Relaxed structures: Pm-3m LaAlO3(110) on I-43d Bi4Si3O12(110)

4 cells of LaAlO3(110) on 1 of Bi4Si3O12(110), with [1-12] along [1-1-1]; the film is strained by −4.1% and −4.1% in the plane and +2.3% along its normal. The learned potential PET-MAD placed the film on the substrate, for up to three pairs of terminations. DFT then relaxed up to 6 Å on each side of the interface, with the rest of the substrate held and the rest of the film rigid, and the same atoms of each slab alone.

The strained slab of Pm-3m LaAlO3(110) alone (28 Al, 28 La and 84 O atoms), relaxed in r2SCAN+rVV10:
140
Lattice="8.8671 0 0 -2.9557 8.3599 0 0 0 32" pbc="T T F"
O 1.057 0.131 6.713
O 6.969 2.22 6.713
O 4.013 4.311 6.713
O 1.058 6.401 6.713
O 3.56 0.536 7.569
O 0.604 2.626 7.571
O 6.516 4.716 7.568
O 3.56 6.805 7.571
La 7.907 0.413 7.713
La 4.951 2.503 7.711
La 1.995 4.593 7.713
La -0.96 6.683 7.711
Al 1.895 1.315 7.824
Al -1.061 3.406 7.824
Al 4.851 5.495 7.824
Al 1.895 7.586 7.824
O 5.673 0.39 9.072
O 2.718 2.479 9.072
O -0.239 4.57 9.072
O 5.674 6.659 9.072
O 1.277 0.44 9.27
O 7.187 2.531 9.27
O 4.232 4.62 9.27
O 1.275 6.71 9.27
O 7.879 0.373 10.526
Al 6.403 1.421 10.515
O 4.923 2.463 10.529
Al 3.447 3.511 10.515
O 1.967 4.553 10.526
Al 0.491 5.601 10.515
O -0.989 6.643 10.529
Al -2.464 7.691 10.515
La 3.458 0.392 10.557
La 0.503 2.482 10.557
La 6.414 4.572 10.557
La 3.458 6.662 10.557
O 1.219 0.36 11.933
O 5.656 0.364 11.875
O 7.131 2.45 11.933
O 2.7 2.454 11.875
O -0.255 4.544 11.875
O 4.174 4.54 11.933
O 1.219 6.63 11.933
O 5.655 6.635 11.875
O 3.452 0.383 13.271
La 7.886 0.383 13.271
Al 1.974 1.428 13.271
O 0.496 2.473 13.271
La 4.93 2.473 13.271
Al -0.981 3.518 13.271
La 1.974 4.563 13.271
O 6.408 4.563 13.271
Al 4.93 5.608 13.271
La -0.981 6.653 13.271
O 3.452 6.653 13.271
Al 1.974 7.698 13.271
O 1.235 0.383 14.636
O 5.669 0.383 14.636
O 2.713 2.473 14.636
O 7.147 2.473 14.636
O -0.242 4.563 14.636
O 4.191 4.563 14.636
O 1.235 6.653 14.636
O 5.669 6.653 14.636
La 3.452 0.383 16.001
O 7.886 0.383 16.001
Al 6.408 1.428 16.001
La 0.496 2.473 16.001
O 4.93 2.473 16.001
Al 3.452 3.518 16.001
O 1.974 4.563 16.001
La 6.408 4.563 16.001
Al 0.496 5.608 16.001
O -0.981 6.653 16.001
La 3.452 6.653 16.001
Al -2.459 7.698 16.001
O 1.235 0.383 17.366
O 5.669 0.383 17.366
O 2.713 2.473 17.366
O 7.147 2.473 17.366
O -0.242 4.563 17.366
O 4.191 4.563 17.366
O 1.235 6.653 17.366
O 5.669 6.653 17.366
O 3.452 0.383 18.731
La 7.886 0.383 18.731
Al 1.974 1.428 18.731
O 0.496 2.473 18.731
La 4.93 2.473 18.731
Al -0.981 3.518 18.731
La 1.974 4.563 18.731
O 6.408 4.563 18.731
Al 4.93 5.608 18.731
La -0.981 6.653 18.731
O 3.452 6.653 18.731
Al 1.974 7.698 18.731
O 1.221 0.361 20.063
O 5.66 0.368 20.112
O 2.705 2.458 20.112
O 7.133 2.451 20.063
O -0.251 4.548 20.112
O 4.177 4.541 20.063
O 1.221 6.631 20.063
O 5.66 6.638 20.112
La 3.457 0.394 21.419
La 0.501 2.483 21.419
La 6.413 4.574 21.419
La 3.457 6.663 21.419
O 7.881 0.374 21.457
Al 6.404 1.42 21.474
O 4.925 2.464 21.457
Al 3.448 3.51 21.474
O 1.97 4.554 21.457
Al 0.492 5.6 21.474
O -0.986 6.644 21.457
Al -2.463 7.69 21.474
O 1.278 0.439 22.718
O 7.19 2.529 22.718
O 4.234 4.619 22.718
O 1.278 6.708 22.718
O 5.673 0.388 22.903
O 2.718 2.478 22.903
O -0.238 4.568 22.903
O 5.673 6.658 22.903
La 7.91 0.42 24.242
Al 1.898 1.32 24.167
La 4.954 2.51 24.242
Al -1.057 3.41 24.167
La 1.999 4.6 24.242
Al 4.854 5.5 24.167
La -0.957 6.69 24.242
Al 1.898 7.59 24.167
O 3.565 0.541 24.436
O 0.609 2.631 24.436
O 6.52 4.721 24.436
O 3.564 6.811 24.436
O 1.05 0.125 25.273
O 6.962 2.215 25.273
O 4.006 4.305 25.273
O 1.05 6.395 25.273
